Relaxed surfaces of NaKGa2O4 (I-4)

Miller indices refer to the conventional cell with roughly a = 5.3 Å, c = 8.1 Å. A slab's termination, or an adsorbate's site, needn't be the most stable one. Unless it was free, the lattice is the bulk crystal's, which may come from another functional.

A (101) slab (12 Ga, 6 K, 6 Na and 24 O atoms), relaxed in r2SCAN with the first 24 atoms held:
48
Lattice="0 9.3269 0 -8.1506 4.6635 0 0 0 23.4497" pbc="T T F"
Na -5.434 6.161 8.872
Na 0 6.161 8.872
Na -2.717 10.825 8.872
O -7.332 4.705 9.419
O -1.899 4.705 9.419
O -4.616 9.368 9.419
K 0 3.038 9.976
K -2.717 7.702 9.976
K -5.434 12.365 9.976
O -1.423 1.095 10.919
O -4.14 5.758 10.919
O -6.857 10.422 10.919
Ga -2.717 4.579 11.08
Ga -5.434 9.242 11.08
Ga 0 9.242 11.08
O -3.535 3.046 11.733
O -6.252 7.71 11.733
O -0.818 7.71 11.733
O -6.727 4.805 12.249
O -1.293 4.805 12.249
Ga -5.434 6.119 12.184
Ga 0 6.119 12.184
O -4.01 9.468 12.249
Ga -2.717 10.782 12.184
O -6.616 4.58 6.648
O -1.183 4.58 6.648
O -3.901 9.243 6.645
Ga -5.548 3.224 6.995
Ga -0.116 3.224 6.997
Ga -2.832 7.888 6.995
O -0.832 1.669 7.497
O -3.549 6.334 7.498
O -6.266 10.997 7.498
O -3.918 3.385 7.72
Ga -8.095 4.74 7.723
Ga -2.663 4.741 7.724
O -6.635 8.049 7.721
O -1.202 8.05 7.72
Ga -5.379 9.404 7.723
Na -0.193 2.828 12.87
Na -2.91 7.49 12.868
Na -5.627 12.152 12.864
O -1.852 1.617 13.787
O -4.569 6.281 13.787
O -7.286 10.945 13.787
K -2.863 4.196 14.309
K -5.577 8.86 14.31
K -0.143 8.86 14.309

A (101) slab (12 Ga, 6 K, 6 Na and 24 O atoms), relaxed in r2SCAN with the first 15 atoms held:
48
Lattice="0 9.3269 0 -8.1506 4.6635 0 0 0 23.4497" pbc="T T F"
O -6.616 4.58 6.645
O -1.183 4.58 6.646
O -3.901 9.243 6.643
Ga -5.548 3.224 6.992
Ga -0.116 3.224 6.994
Ga -2.832 7.888 6.992
O -0.832 1.669 7.495
O -3.549 6.334 7.495
O -6.266 10.997 7.495
O -3.918 3.385 7.718
Ga -8.095 4.74 7.72
Ga -2.663 4.741 7.721
O -6.635 8.049 7.719
O -1.202 8.05 7.717
Ga -5.379 9.404 7.72
Na -5.503 6.152 8.636
Na -0.065 6.158 8.653
Na -2.78 10.822 8.657
O -7.334 4.681 9.413
O -1.902 4.682 9.414
O -4.617 9.347 9.413
K -5.373 3.091 10.017
K -8.088 7.756 10.02
K -2.655 7.759 10.016
O -1.406 1.144 10.908
O -4.117 5.817 10.922
O -6.839 10.472 10.911
Ga -2.708 4.622 11.094
Ga -5.424 9.283 11.093
Ga -8.142 13.947 11.093
O -3.505 3.089 11.799
O -6.223 7.754 11.804
O -0.789 7.752 11.801
O -6.733 4.88 12.283
O -1.301 4.884 12.286
Ga -5.358 6.147 12.291
O -4.014 9.543 12.282
Ga -8.071 10.81 12.287
Ga -2.638 10.809 12.285
Na -0.141 2.879 12.901
Na -2.863 7.52 12.886
Na -5.576 12.197 12.896
O -1.761 1.642 13.86
O -4.484 6.304 13.87
O -7.192 10.966 13.862
K -0.086 8.898 14.348
K -2.802 4.233 14.35
K -5.508 8.899 14.352

A (101) slab with CO added as an adsorbate (1 C, 12 Ga, 6 K, 6 Na and 25 O atoms), relaxed in r2SCAN with the first 15 atoms held:
50
Lattice="0 9.3269 0 -8.1506 4.6635 0 0 0 23.4497" pbc="T T F"
O -6.616 4.58 6.645
O -1.183 4.58 6.646
O -3.901 9.243 6.643
Ga -5.548 3.224 6.992
Ga -0.116 3.224 6.994
Ga -2.832 7.888 6.992
O -0.832 1.669 7.495
O -3.549 6.334 7.495
O -6.266 10.997 7.495
O -3.918 3.385 7.718
Ga -8.095 4.74 7.72
Ga -2.663 4.741 7.721
O -6.635 8.049 7.719
O -1.202 8.05 7.717
Ga -5.379 9.404 7.72
Na -2.905 10.761 8.205
Na -0.035 6.137 8.691
Na -5.444 6.236 8.795
O -4.529 9.302 9.343
O -1.858 4.638 9.393
O -7.388 4.753 9.467
K -8.089 7.686 9.994
K -5.283 3.19 10.08
K -2.574 7.742 10.111
O -4.059 5.725 10.824
O -6.782 10.473 10.809
Ga -5.385 9.269 10.997
Ga -2.601 4.628 11.109
Ga -7.947 4.652 11.261
O -1.007 1.357 11.554
O -6.118 7.696 11.649
O -3.358 3.124 11.946
O -0.662 7.792 11.856
O -3.957 9.587 12.114
O -1.186 4.932 12.246
Ga -7.95 10.83 12.239
O -6.441 4.778 12.333
Ga -5.177 6.173 12.259
Ga -2.617 1.498 12.396
Na -8.102 7.717 12.898
Na -5.363 12.097 12.928
Na -2.644 7.9 13.148
O -4.282 6.492 13.787
O -7.023 10.871 13.793
O -2.411 10.046 14.193
K -5.267 8.938 14.425
K -2.532 4.722 14.509
K -7.695 13.306 14.606
O -1.19 2.462 14.677
C -1.55 1.305 15.043

A (101) slab with H2O added as an adsorbate (12 Ga, 2 H, 6 K, 6 Na and 25 O atoms), relaxed in r2SCAN with the first 15 atoms held:
51
Lattice="0 9.3269 0 -8.1506 4.6635 0 0 0 23.4497" pbc="T T F"
K -2.863 4.196 6.643
K -5.577 8.86 6.643
K -0.143 8.86 6.643
O -1.852 1.617 7.165
O -4.569 6.281 7.166
O -7.286 10.945 7.166
Na -0.193 2.828 8.082
Na -2.91 7.49 8.085
Na -5.627 12.152 8.088
O -6.727 4.805 8.703
O -1.293 4.805 8.703
O -4.01 9.468 8.703
Ga -5.434 6.119 8.768
Ga 0 6.119 8.768
Ga -2.717 10.782 8.768
O -6.293 7.73 9.199
O -0.849 7.731 9.232
O -3.567 3.054 9.264
Ga -2.732 4.598 9.892
Ga -5.448 9.244 9.88
Ga -0.025 9.269 9.894
O -1.426 1.15 10.099
O -4.134 5.794 10.081
O -6.853 10.442 10.095
K -8.089 7.747 11.007
K -2.669 7.673 11.032
K -5.458 12.432 11.038
O -7.417 4.691 11.59
O -1.887 4.756 11.557
O -4.626 9.252 11.561
Na -2.754 10.829 12.259
Na -0.099 6.159 12.397
Na -5.551 5.993 12.637
O -3.928 3.395 13.192
Ga -2.682 4.734 13.226
Ga -5.457 9.346 13.193
Ga -8.083 4.662 13.315
O -6.656 7.957 13.358
O -1.234 8.017 13.391
O -6.28 10.942 13.454
O -3.557 6.311 13.648
O -0.86 1.561 13.675
Ga -0.157 3.152 14.035
Ga -2.873 7.893 14.066
Ga -5.455 12.391 14.153
O -6.552 4.474 14.312
O -1.218 4.525 14.341
O -3.984 9.258 14.378
H -4.235 10.567 15.277
O -4.505 11.466 15.682
H -3.672 2.598 15.848

A (101) slab with H2O added as an adsorbate (12 Ga, 2 H, 6 K, 6 Na and 25 O atoms), relaxed in r2SCAN with the first 15 atoms held:
51
Lattice="0 9.3269 0 -8.1506 4.6635 0 0 0 23.4497" pbc="T T F"
O -6.616 4.58 6.645
O -1.183 4.58 6.646
O -3.901 9.243 6.643
Ga -5.548 3.224 6.992
Ga -0.116 3.224 6.994
Ga -2.832 7.888 6.992
O -0.832 1.669 7.495
O -3.549 6.334 7.495
O -6.266 10.997 7.495
O -3.918 3.385 7.718
Ga -8.095 4.74 7.72
Ga -2.663 4.741 7.721
O -6.635 8.049 7.719
O -1.202 8.05 7.717
Ga -5.379 9.404 7.72
Na -2.914 10.772 8.21
Na -0.028 6.068 8.676
Na -5.433 6.263 8.82
O -4.512 9.232 9.331
O -1.805 4.66 9.366
O -7.43 4.811 9.482
K -2.504 7.728 10.007
K -5.392 3.086 10.088
K -8.121 7.608 10.101
O -6.759 10.281 10.795
O -3.933 5.8 10.923
Ga -5.316 9.14 11.012
Ga -2.558 4.579 11.065
Ga -7.914 4.585 11.275
O -3.33 2.967 11.562
O -6.085 7.607 11.73
O -0.598 7.675 11.743
O -0.892 1.246 11.924
O -3.776 9.316 12.05
Ga -7.867 10.747 12.237
O -6.357 4.638 12.27
O -1.194 4.892 12.296
Ga -5.162 6.072 12.314
Ga -2.67 10.758 12.327
Na -2.623 7.309 12.785
Na -8.024 7.692 13.091
Na -5.15 12.166 13.214
O -6.935 10.873 13.77
O -4.275 6.254 13.879
O -3.025 11.044 14.163
K -5.138 8.937 14.373
K -7.886 13.705 14.403
H -2.161 1.84 14.637
K -2.452 4.46 14.587
O -0.541 2.251 15.07
H -0.366 2.442 15.993
